Relaxed surfaces of FeCo2Ge4 (C2/m)

Miller indices refer to the conventional cell with roughly a = 12.3 Å, b = 3.1 Å, c = 6.1 Å, beta = 114.6°. A slab's termination, or an adsorbate's site, needn't be the most stable one. Unless it was free, the lattice is the bulk crystal's, which may come from another functional.

A (31-1) slab (20 Co, 10 Fe and 40 Ge atoms), relaxed in r2SCAN with the first 20 atoms held:
70
Lattice="6.7157 0 0 1.7375 12.6065 0 0 0 26.1117" pbc="T T F"
Ge 4.41 6.236 10.9
Ge 1.921 12.539 10.9
Fe 1.367 3.453 11.859
Fe 5.594 9.756 11.859
Ge 5.04 0.67 12.817
Ge 2.551 6.973 12.817
Co 5.491 2.973 12.944
Co 3.002 9.276 12.944
Ge 6.797 5.008 13.022
Ge 4.308 11.311 13.022
Ge 3.337 3.624 13.09
Ge 7.563 9.927 13.09
Co 4.642 5.659 13.167
Co 2.153 11.962 13.167
Ge 0.867 1.659 13.295
Ge 5.093 7.963 13.295
Fe 2.051 5.179 14.253
Fe 6.277 11.482 14.253
Ge 5.723 2.396 15.211
Ge 3.234 8.699 15.211
Ge 2.015 0.184 7.992
Ge 1.292 3.439 7.979
Ge 7.918 10.104 7.969
Ge 5.386 1.667 8.08
Ge 2.784 7.464 8.145
Ge 5.325 9.844 8.056
Co 5.94 12.075 8.147
Co 1.407 5.659 8.211
Ge 5.829 5.946 8.256
Co 3.218 2.13 8.397
Ge 3.706 4.485 8.373
Co 7.109 8.036 8.401
Fe 8.278 12.218 8.633
Fe 4.852 7.92 9.261
Fe 0.679 1.708 9.41
Ge 1.886 5.219 10.412
Ge 6.11 11.52 10.396
Co 4.815 1.197 10.479
Co 2.299 7.55 10.532
Ge 6.115 3.257 10.608
Ge 3.634 9.519 10.578
Ge 2.659 1.881 10.663
Co 3.958 3.914 10.748
Ge 6.836 8.174 10.717
Co 1.466 10.2 10.675
Ge 3.248 0.448 15.448
Co 6.178 4.735 15.437
Ge 7.523 6.762 15.394
Co 3.686 11.021 15.364
Ge 4.01 5.417 15.534
Ge 8.245 11.678 15.503
Co 1.091 1.132 15.633
Co 5.345 7.385 15.579
Ge 1.534 3.416 15.716
Ge 5.758 9.717 15.699
Fe 5.228 0.621 16.702
Fe 2.791 7.015 16.851
Fe 6.082 2.717 17.478
Co 2.688 0.199 17.715
Co 7.25 6.899 17.71
Ge 3.937 10.45 17.738
Ge 1.815 8.989 17.855
Co 6.236 9.276 17.901
Ge 0.521 0.662 18.032
Co 1.704 2.86 17.965
Ge 4.859 7.471 17.967
Ge 3.892 2.145 18.12
Ge 6.441 4.831 18.142
Ge 2.319 5.092 18.056
Ge 6.352 11.496 18.132

A (31-1) slab (10 Co, 5 Fe and 20 Ge atoms, net moment 6.3 μB), relaxed in r2SCAN with the first 14 atoms held:
35
Lattice="6.7769 0 0 2.4666 6.2463 0 0 0 25.1534" pbc="T T F"
Fe 4.068 2.54 10.9
Ge 8.005 4.934 11.859
Co 6.028 6.199 11.986
Ge 2.149 1.915 12.063
Ge 4.632 4.434 12.132
Co 0.752 0.15 12.209
Ge 5.552 1.416 12.336
Fe 2.713 3.81 13.295
Ge 6.651 6.203 14.253
Co 2.207 1.223 14.38
Ge 7.571 3.185 14.458
Ge 3.277 5.704 14.526
Co 6.174 1.42 14.603
Ge 4.197 2.685 14.731
Ge 3.987 2.484 7.208
Ge 7.609 5.484 7.227
Co 1.991 3.503 7.296
Ge 0.748 1.59 7.367
Ge 4.059 5.118 7.41
Co 6.087 3.671 7.481
Fe 5.48 1.222 8.398
Ge 2.621 3.686 9.478
Ge 3.561 0.623 9.627
Co 7.398 4.912 9.577
Ge 6.011 3.123 9.759
Co 4.617 5.109 9.79
Ge 0.172 0.122 9.907
Fe 8.149 5.106 15.844
Ge 2.63 1.136 16.672
Co 7.642 2.607 16.662
Co 4.873 2.472 16.944
Ge 6.529 0.722 17.001
Ge 2.908 3.731 17.126
Ge 6.174 4.334 17.164
Fe 4.394 0.217 17.848

A (20-1) slab (6 Co, 3 Fe and 12 Ge atoms), relaxed in r2SCAN:
21
Lattice="3.0299 0 0 1.515 6.5426 0 0 0 28.9549" pbc="T T F"
Ge 2.875 2.387 7.511
Co 1.361 0.708 8.495
Ge 2.875 4.996 8.704
Fe 1.36 3.29 9.347
Ge 2.875 1.679 10.168
Co 4.391 5.95 10.375
Ge 1.36 3.812 11.66
Ge 2.876 6.031 12.187
Co 2.875 3.898 13.461
Ge 2.875 1.684 13.893
Fe 1.36 0.015 14.476
Ge 1.36 4.888 15.059
Co 1.36 2.674 15.491
Ge 1.359 0.541 16.765
Ge 2.875 2.759 17.292
Co 2.874 0.622 18.577
Ge 1.36 4.893 18.784
Fe 2.875 3.281 19.605
Ge 1.36 1.576 20.248
Co 2.875 5.863 20.457
Ge 1.36 4.185 21.441

A (11-1) slab (8 Co, 4 Fe and 16 Ge atoms), relaxed in r2SCAN:
28
Lattice="6.2637 0 0 3.1978 5.975 0 0 0 23.8778" pbc="T T F"
Ge 3.844 4.752 7.081
Ge 2.904 1.604 7.151
Fe 0.71 1.01 7.821
Co 4.753 2.817 7.763
Co 5.875 5.338 8.133
Ge 4.756 0.413 8.541
Ge 6.921 3.325 8.521
Ge 3.607 2.78 9.784
Ge 1.374 0.07 9.938
Co 5.474 4.036 10.451
Fe 1.453 2.299 10.556
Co 3.67 0.498 10.698
Ge 5.56 1.738 11.356
Ge 7.68 4.472 11.355
Ge 2.248 1.25 12.523
Ge 4.368 3.984 12.523
Co 6.258 5.224 13.18
Fe 2.211 3.422 13.323
Co 4.454 1.686 13.428
Ge 8.553 5.652 13.941
Ge 6.321 2.942 14.094
Ge 5.172 5.309 15.337
Ge 3.006 2.396 15.358
Co 4.053 0.383 15.746
Co 5.175 2.905 16.115
Fe 2.954 4.712 16.058
Ge 7.024 4.118 16.727
Ge 6.085 0.97 16.797

A (001) slab (6 Co, 3 Fe and 12 Ge atoms), relaxed in r2SCAN:
21
Lattice="3.0299 0 0 1.515 6.0777 0 0 0 28.5875" pbc="T T F"
Co 3.03 4.887 7.084
Ge 1.515 3.143 7.168
Ge 3.03 0.381 7.996
Fe 3.03 2.563 8.822
Ge 3.03 4.752 9.632
Co 3.03 0.249 10.463
Ge 1.515 2.149 10.527
Co 1.515 1.3 12.616
Ge 1.515 5.497 12.572
Ge 3.03 2.873 13.484
Fe 3.03 5.081 14.294
Ge 1.515 1.211 15.104
Co 3.03 2.783 15.972
Ge 1.515 4.664 16.015
Ge 3.03 1.935 18.061
Co 1.515 3.835 18.124
Ge 3.03 5.409 18.956
Fe 1.515 1.521 19.766
Ge 1.515 3.703 20.592
Ge 3.03 0.941 21.421
Co 3.03 5.275 21.503
